Relaxed structures: Pm-3m KMnF3(111) on P63mc ZnO(11-20)

2 cells of KMnF3(111) on 2 of ZnO(11-20), with [1-10] along [1-100]; the film is strained by +2.3% and −4.7% in the plane and +1.1% along its normal. The learned potential PET-MAD placed the film on the substrate, for up to three pairs of terminations. DFT then relaxed up to 6 Å on each side of the interface, with the rest of the substrate held and the rest of the film rigid, and the same atoms of each slab alone.

The interface (48 F, 16 K, 16 Mn, 56 O and 56 Zn atoms), relaxed in r2SCAN+rVV10:
192
Lattice="0 5.5981 0 -10.4037 0 0 0 0 53.76" pbc="T T F"
O -7.161 0.98 6.667
O -1.96 0.98 6.667
O -9.762 4.628 6.669
O -4.56 4.628 6.669
Zn -5.339 0.711 6.912
Zn -0.137 0.711 6.912
Zn -7.939 4.895 6.915
Zn -2.737 4.895 6.915
Zn -7.803 1.911 8.237
Zn -2.601 1.911 8.237
Zn -5.202 3.692 8.236
Zn 0 3.692 8.236
O -9.773 1.843 8.288
O -4.571 1.843 8.288
O -7.171 3.761 8.287
O -1.97 3.761 8.287
O -7.186 0.95 9.885
Zn -5.211 0.916 9.918
O -1.984 0.95 9.885
Zn -0.009 0.916 9.918
O -9.786 4.651 9.886
Zn -7.811 4.683 9.92
O -4.584 4.651 9.886
Zn -2.61 4.683 9.92
O -9.776 1.866 11.508
Zn -7.801 1.866 11.508
O -4.574 1.866 11.508
Zn -2.599 1.866 11.508
Zn -10.402 3.732 11.508
O -7.175 3.732 11.508
Zn -5.2 3.732 11.508
O -1.974 3.732 11.508
Zn -10.402 0.933 13.123
O -7.175 0.933 13.123
Zn -5.2 0.933 13.123
O -1.974 0.933 13.123
O -9.776 4.665 13.123
Zn -7.801 4.665 13.123
O -4.574 4.665 13.123
Zn -2.599 4.665 13.123
O -9.776 1.866 14.739
Zn -7.801 1.866 14.739
O -4.574 1.866 14.739
Zn -2.599 1.866 14.739
Zn -10.402 3.732 14.739
O -7.175 3.732 14.739
Zn -5.2 3.732 14.739
O -1.974 3.732 14.739
Zn -10.402 0.933 16.355
O -7.175 0.933 16.355
Zn -5.2 0.933 16.355
O -1.974 0.933 16.355
O -9.776 4.665 16.355
Zn -7.801 4.665 16.355
O -4.574 4.665 16.355
Zn -2.599 4.665 16.355
O -9.776 1.866 17.972
Zn -7.801 1.866 17.972
O -4.574 1.866 17.972
Zn -2.599 1.866 17.972
Zn -10.402 3.732 17.972
O -7.175 3.732 17.972
Zn -5.2 3.732 17.972
O -1.974 3.732 17.972
Zn -10.402 0.933 19.588
O -7.175 0.933 19.588
Zn -5.2 0.933 19.588
O -1.974 0.933 19.588
O -9.776 4.665 19.588
Zn -7.801 4.665 19.588
O -4.574 4.665 19.588
Zn -2.599 4.665 19.588
O -9.776 1.866 21.204
Zn -7.801 1.866 21.204
O -4.574 1.866 21.204
Zn -2.599 1.866 21.204
Zn -10.402 3.732 21.204
O -7.175 3.732 21.204
Zn -5.2 3.732 21.204
O -1.974 3.732 21.204
Zn -10.397 0.933 22.824
O -7.153 0.928 22.773
Zn -5.184 0.937 22.842
O -1.969 0.912 22.807
Zn -2.614 4.65 22.815
O -9.772 4.671 22.808
Zn -7.792 4.679 22.804
O -4.58 4.654 22.846
Zn -7.825 1.909 24.32
Zn -2.593 1.848 24.392
O -7.166 3.743 24.396
O -1.983 3.716 24.441
Zn -0.003 3.737 24.407
O -9.799 1.868 24.452
O -4.554 1.853 24.474
Zn -5.2 3.725 24.481
O -7.157 0.922 25.855
O -1.932 0.902 26.037
O -9.813 4.683 26.013
Zn -7.824 4.705 26.018
Zn -2.607 4.659 26.037
Zn -5.223 0.912 26.124
Zn -10.354 0.955 26.136
O -4.563 4.647 26.135
Zn -7.769 2.012 27.317
Zn -2.787 1.961 27.345
Zn -10.371 3.681 27.58
O -7.263 3.784 27.574
O -9.715 1.892 27.731
O -4.599 1.877 27.709
Zn -5.399 3.669 27.664
O -1.983 3.671 27.669
F -7.211 0.821 28.764
F -10.326 4.972 29.029
Mn -2.835 4.294 29.334
Mn -9.08 1 29.571
F -4.859 4.206 29.561
F -2.85 0.348 30.417
K -5.364 1.292 30.372
F -8.029 2.572 30.841
F -0.112 1.364 30.997
F -2.515 3.131 30.966
F -8.2 5.447 31.1
K -10.35 3.932 31.241
Mn -1.908 1.328 31.947
Mn -7.134 3.996 31.926
F -6.037 2.656 33.011
F -6.047 5.373 33.036
K -8.81 1.24 33.216
F -3.558 1.255 33.198
F -1.095 5.378 33.152
K -3.569 4.068 33.255
F -0.998 2.549 33.362
F -8.683 3.971 33.37
Mn -5.322 1.24 34.339
Mn -0.132 4.06 34.434
F -7.047 1.254 35.616
K -1.845 1.254 35.616
F -9.648 2.653 35.616
F -4.446 2.653 35.616
K -7.047 4.053 35.616
F -1.845 4.053 35.616
F -9.648 5.452 35.616
F -4.446 5.452 35.616
Mn -8.781 1.254 36.828
Mn -3.579 4.053 36.828
K -5.313 1.254 38.041
F -0.111 1.254 38.041
F -7.914 2.653 38.041
F -2.712 2.653 38.041
F -5.313 4.053 38.041
K -0.111 4.053 38.041
F -7.914 5.452 38.041
F -2.712 5.452 38.041
Mn -1.845 1.254 39.253
Mn -7.047 4.053 39.253
K -8.781 1.254 40.465
F -3.579 1.254 40.465
F -6.18 2.653 40.465
F -0.978 2.653 40.465
F -8.781 4.053 40.465
K -3.579 4.053 40.465
F -6.18 5.452 40.465
F -0.978 5.452 40.465
Mn -5.313 1.254 41.678
Mn -0.111 4.053 41.678
K -1.887 1.252 42.706
F -9.593 2.649 42.736
F -4.38 2.649 42.747
K -7.089 4.052 42.706
F -9.582 5.447 42.745
F -4.391 5.446 42.735
F -7.003 1.25 42.882
F -1.802 4.048 42.883
Mn -8.776 1.257 43.932
Mn -3.574 4.056 43.934
F -0.18 1.243 44.872
F -5.382 4.045 44.874
K -5.386 1.263 45.161
F -2.902 2.616 45.202
F -8.107 2.715 45.168
K -0.184 4.063 45.161
F -8.106 5.414 45.198
F -2.906 5.515 45.166
Mn -1.685 1.269 46.151
Mn -6.889 4.067 46.151
F -6.359 2.651 47.28
F -1.035 2.667 47.254
F -1.168 5.448 47.284
F -6.254 5.469 47.257
K -8.626 1.276 47.399
K -3.425 4.071 47.399

The strained slab of Pm-3m KMnF3(111) alone (48 F, 16 K and 16 Mn atoms), relaxed in r2SCAN+rVV10:
80
Lattice="0 5.5981 0 -10.4037 0 0 0 0 32" pbc="T T F"
F -7.309 1.244 6.667
F -2.102 4.053 6.673
Mn -8.917 1.243 7.6
Mn -3.712 4.051 7.603
F -0.349 1.226 8.339
F -5.549 4.021 8.339
K -5.587 1.241 8.642
K -0.377 4.031 8.646
F -8.378 2.667 8.937
F -3.2 5.496 8.925
F -3.104 2.696 8.981
F -8.329 5.467 8.965
Mn -1.952 1.242 9.847
Mn -7.153 4.041 9.846
F -0.932 5.407 10.95
F -6.121 2.625 10.959
F -0.876 2.611 10.984
F -6.091 5.428 10.974
K -8.824 1.248 11.239
K -3.623 4.054 11.24
F -3.435 1.251 11.356
F -8.638 4.049 11.354
Mn -5.329 1.244 12.285
Mn -0.128 4.041 12.285
F -7.081 1.246 13.534
K -1.879 1.246 13.534
F -9.682 2.645 13.534
F -4.48 2.645 13.534
K -7.081 4.045 13.534
F -1.879 4.045 13.534
F -9.682 5.444 13.534
F -4.48 5.444 13.534
Mn -8.815 1.246 14.747
Mn -3.613 4.045 14.747
K -5.347 1.246 15.959
F -0.145 1.246 15.959
F -7.948 2.645 15.959
F -2.746 2.645 15.959
F -5.347 4.045 15.959
K -0.145 4.045 15.959
F -7.948 5.444 15.959
F -2.746 5.444 15.959
Mn -1.879 1.246 17.172
Mn -7.081 4.045 17.172
K -8.815 1.246 18.384
F -3.613 1.246 18.384
F -6.214 2.645 18.384
F -1.012 2.645 18.384
F -8.815 4.045 18.384
K -3.613 4.045 18.384
F -6.214 5.444 18.384
F -1.012 5.444 18.384
Mn -5.347 1.246 19.596
Mn -0.145 4.045 19.596
K -1.921 1.244 20.624
K -7.123 4.044 20.625
F -9.627 2.641 20.654
F -4.414 2.641 20.666
F -9.617 5.439 20.663
F -4.426 5.438 20.653
F -7.038 1.242 20.801
F -1.836 4.04 20.801
Mn -8.811 1.249 21.851
Mn -3.609 4.048 21.852
F -0.215 1.235 22.79
F -5.417 4.037 22.793
K -5.42 1.255 23.08
F -2.937 2.608 23.12
F -8.142 2.707 23.086
K -0.218 4.055 23.079
F -8.14 5.406 23.116
F -2.941 5.507 23.084
Mn -1.72 1.261 24.069
Mn -6.923 4.059 24.069
F -6.393 2.643 25.198
F -1.069 2.659 25.172
F -1.202 5.44 25.202
F -6.289 5.461 25.176
K -8.66 1.268 25.318
K -3.459 4.063 25.317

The interface (48 F, 16 K, 16 Mn, 56 O and 56 Zn atoms), relaxed in r2SCAN+rVV10:
192
Lattice="0 5.5981 0 -10.4037 0 0 0 0 56" pbc="T T F"
O -7.161 0.98 7.302
O -1.96 0.98 7.302
O -9.762 4.628 7.305
O -4.56 4.628 7.305
Zn -5.339 0.711 7.548
Zn -0.137 0.711 7.548
Zn -7.939 4.895 7.55
Zn -2.737 4.895 7.55
O -9.773 1.843 8.924
O -4.571 1.843 8.924
Zn -7.803 1.911 8.873
Zn -2.601 1.911 8.873
Zn -5.202 3.692 8.871
Zn 0 3.692 8.871
O -7.171 3.761 8.923
O -1.97 3.761 8.923
O -7.186 0.95 10.521
O -1.984 0.95 10.521
O -9.786 4.651 10.521
O -4.584 4.651 10.521
Zn -5.211 0.916 10.554
Zn -0.009 0.916 10.554
Zn -7.811 4.683 10.556
Zn -2.61 4.683 10.556
O -9.776 1.866 12.143
Zn -7.801 1.866 12.143
O -4.574 1.866 12.143
Zn -2.599 1.866 12.143
Zn -10.402 3.732 12.143
O -7.175 3.732 12.143
Zn -5.2 3.732 12.143
O -1.974 3.732 12.143
Zn -10.402 0.933 13.759
O -7.175 0.933 13.759
Zn -5.2 0.933 13.759
O -1.974 0.933 13.759
O -9.776 4.665 13.759
Zn -7.801 4.665 13.759
O -4.574 4.665 13.759
Zn -2.599 4.665 13.759
O -9.776 1.866 15.375
Zn -7.801 1.866 15.375
O -4.574 1.866 15.375
Zn -2.599 1.866 15.375
Zn -10.402 3.732 15.375
O -7.175 3.732 15.375
Zn -5.2 3.732 15.375
O -1.974 3.732 15.375
Zn -10.402 0.933 16.991
O -7.175 0.933 16.991
Zn -5.2 0.933 16.991
O -1.974 0.933 16.991
O -9.776 4.665 16.991
Zn -7.801 4.665 16.991
O -4.574 4.665 16.991
Zn -2.599 4.665 16.991
O -9.776 1.866 18.607
Zn -7.801 1.866 18.607
O -4.574 1.866 18.607
Zn -2.599 1.866 18.607
Zn -10.402 3.732 18.607
O -7.175 3.732 18.607
Zn -5.2 3.732 18.607
O -1.974 3.732 18.607
Zn -10.402 0.933 20.223
O -7.175 0.933 20.223
Zn -5.2 0.933 20.223
O -1.974 0.933 20.223
O -9.776 4.665 20.223
Zn -7.801 4.665 20.223
O -4.574 4.665 20.223
Zn -2.599 4.665 20.223
O -9.776 1.866 21.839
Zn -7.801 1.866 21.839
O -4.574 1.866 21.839
Zn -2.599 1.866 21.839
Zn -10.402 3.732 21.839
O -7.175 3.732 21.839
Zn -5.2 3.732 21.839
O -1.974 3.732 21.839
O -7.178 0.897 23.429
Zn -5.207 0.921 23.424
O -1.97 0.92 23.445
Zn -0.002 0.884 23.405
O -4.567 4.668 23.444
O -9.772 4.622 23.478
Zn -7.791 4.626 23.494
Zn -2.594 4.649 23.486
O -9.766 1.814 24.994
Zn -7.799 1.836 25.027
O -4.561 1.93 24.954
Zn -2.605 1.89 25.028
Zn -10.396 3.666 25.08
O -7.187 3.709 25.147
Zn -5.198 3.775 25.078
O -1.971 3.762 25.153
Zn -10.399 0.798 26.557
O -7.127 0.845 26.606
Zn -5.163 1.04 26.604
O -4.549 4.794 26.635
O -1.954 0.976 26.66
O -9.806 4.539 26.76
Zn -7.833 4.618 26.815
Zn -2.595 4.716 26.793
O -9.658 1.726 28.038
Zn -7.764 1.948 28.032
O -4.513 2.194 27.971
Zn -2.623 2.082 28.103
Zn -0.098 3.389 28.21
Zn -5.362 3.916 28.17
O -7.256 3.742 28.523
O -1.948 3.904 28.531
F -2.155 1.126 29.83
F -4.579 4.812 29.799
F -7.301 1.181 29.918
K -9.767 0.221 30.048
F -9.974 3.292 30.202
K -4.77 1.763 30.346
Mn -2.56 4.774 30.383
Mn -8.034 2.846 30.842
F -3.399 3.593 31.868
F -1.046 5.161 31.932
F -8.437 4.419 32.027
F -6.305 2.687 32.146
F -9.026 1.528 32.246
K -1.179 2.346 32.215
K -6.136 5.383 32.272
F -3.729 0.847 32.438
Mn -4.462 2.549 33.336
Mn -9.718 5.388 33.283
F -0.085 3.825 34.396
F -5.259 4.102 34.45
K -7.961 2.599 34.512
K -2.737 5.318 34.514
F -0.326 1.012 34.572
F -5.519 1.341 34.627
F -2.789 2.595 34.586
F -8.032 5.406 34.586
Mn -1.04 2.569 35.75
Mn -6.242 5.368 35.75
F -7.109 1.17 36.962
F -1.907 1.17 36.962
F -9.71 2.569 36.962
K -4.508 2.569 36.962
F -7.109 3.969 36.962
F -1.907 3.969 36.962
K -9.71 5.368 36.962
F -4.508 5.368 36.962
Mn -7.976 2.569 38.175
Mn -2.774 5.368 38.175
F -8.842 1.17 39.387
F -3.641 1.17 39.387
F -6.242 2.569 39.387
K -1.04 2.569 39.387
F -8.842 3.969 39.387
F -3.641 3.969 39.387
K -6.242 5.368 39.387
F -1.04 5.368 39.387
Mn -4.508 2.569 40.599
Mn -9.71 5.368 40.599
F -5.375 1.17 41.811
F -0.173 1.17 41.811
K -7.976 2.569 41.811
F -2.774 2.569 41.811
F -5.375 3.969 41.811
F -0.173 3.969 41.811
F -7.976 5.368 41.811
K -2.774 5.368 41.811
Mn -1.04 2.569 43.024
Mn -6.242 5.368 43.024
F -9.637 2.567 43.959
K -4.545 2.569 44.022
K -9.748 5.368 44.021
F -4.435 5.367 43.96
F -7.034 1.179 44.223
F -1.83 1.159 44.221
F -7.032 3.958 44.221
F -1.832 3.978 44.223
Mn -8.046 2.57 45.255
Mn -2.844 5.37 45.256
F -9.03 1.187 46.24
F -3.828 1.157 46.237
F -9.033 3.955 46.237
F -3.829 3.988 46.243
K -1.334 2.571 46.623
K -6.535 5.37 46.622
F -6.275 2.57 46.706
F -1.073 5.369 46.705
Mn -4.526 2.571 47.42
Mn -9.728 5.37 47.419
F -3.232 2.572 48.666
F -8.434 5.362 48.665

The strained slab of Pm-3m KMnF3(111) alone (48 F, 16 K and 16 Mn atoms), relaxed in r2SCAN+rVV10:
80
Lattice="0 5.5981 0 -10.4037 0 0 0 0 32" pbc="T T F"
K -10.254 0.144 6.52
K -5.049 2.226 6.522
F -7.652 1.161 6.632
F -2.449 1.206 6.636
F -10.132 3.023 6.649
F -4.933 4.95 6.647
Mn -8.456 2.642 7.651
Mn -3.256 5.322 7.652
F -6.593 2.72 8.681
F -1.392 5.241 8.683
K -1.441 2.501 8.782
F -3.733 3.725 8.812
F -8.933 4.225 8.83
K -6.646 5.463 8.78
F -4.192 0.949 9.011
F -9.392 1.408 9.002
Mn -4.965 2.593 10.012
Mn -10.167 5.371 10.013
F -0.598 3.855 11.113
F -5.799 4.114 11.109
F -0.823 1.046 11.234
F -6.024 1.325 11.238
K -8.467 2.61 11.286
F -3.353 2.556 11.334
F -8.556 5.414 11.337
K -3.265 5.356 11.288
Mn -1.549 2.583 12.397
Mn -6.751 5.382 12.397
F -7.618 1.184 13.61
F -2.416 1.184 13.61
F -10.219 2.583 13.61
K -5.017 2.583 13.61
F -7.618 3.983 13.61
F -2.416 3.983 13.61
K -10.219 5.382 13.61
F -5.017 5.382 13.61
Mn -8.485 2.583 14.822
Mn -3.283 5.382 14.822
F -9.352 1.184 16.034
F -4.15 1.184 16.034
F -6.751 2.583 16.034
K -1.549 2.583 16.034
F -9.352 3.983 16.034
F -4.15 3.983 16.034
K -6.751 5.382 16.034
F -1.549 5.382 16.034
Mn -5.017 2.583 17.247
Mn -10.219 5.382 17.247
F -5.884 1.184 18.459
F -0.682 1.184 18.459
K -8.485 2.583 18.459
F -3.283 2.583 18.459
F -5.884 3.983 18.459
F -0.682 3.983 18.459
F -8.485 5.382 18.459
K -3.283 5.382 18.459
Mn -1.549 2.583 19.671
Mn -6.751 5.382 19.671
F -10.146 2.581 20.607
F -4.944 5.381 20.608
K -5.054 2.583 20.669
K -10.257 5.382 20.669
F -7.543 1.193 20.87
F -2.339 1.173 20.868
F -7.541 3.973 20.869
F -2.341 3.992 20.871
Mn -8.555 2.585 21.903
Mn -3.353 5.384 21.904
F -9.539 1.201 22.888
F -4.337 1.171 22.884
F -9.542 3.969 22.885
F -4.338 4.002 22.89
K -1.843 2.585 23.271
K -7.044 5.385 23.27
F -6.784 2.584 23.354
F -1.583 5.383 23.352
Mn -5.035 2.585 24.067
Mn -10.237 5.384 24.067
F -3.742 2.586 25.314
F -8.943 5.376 25.313
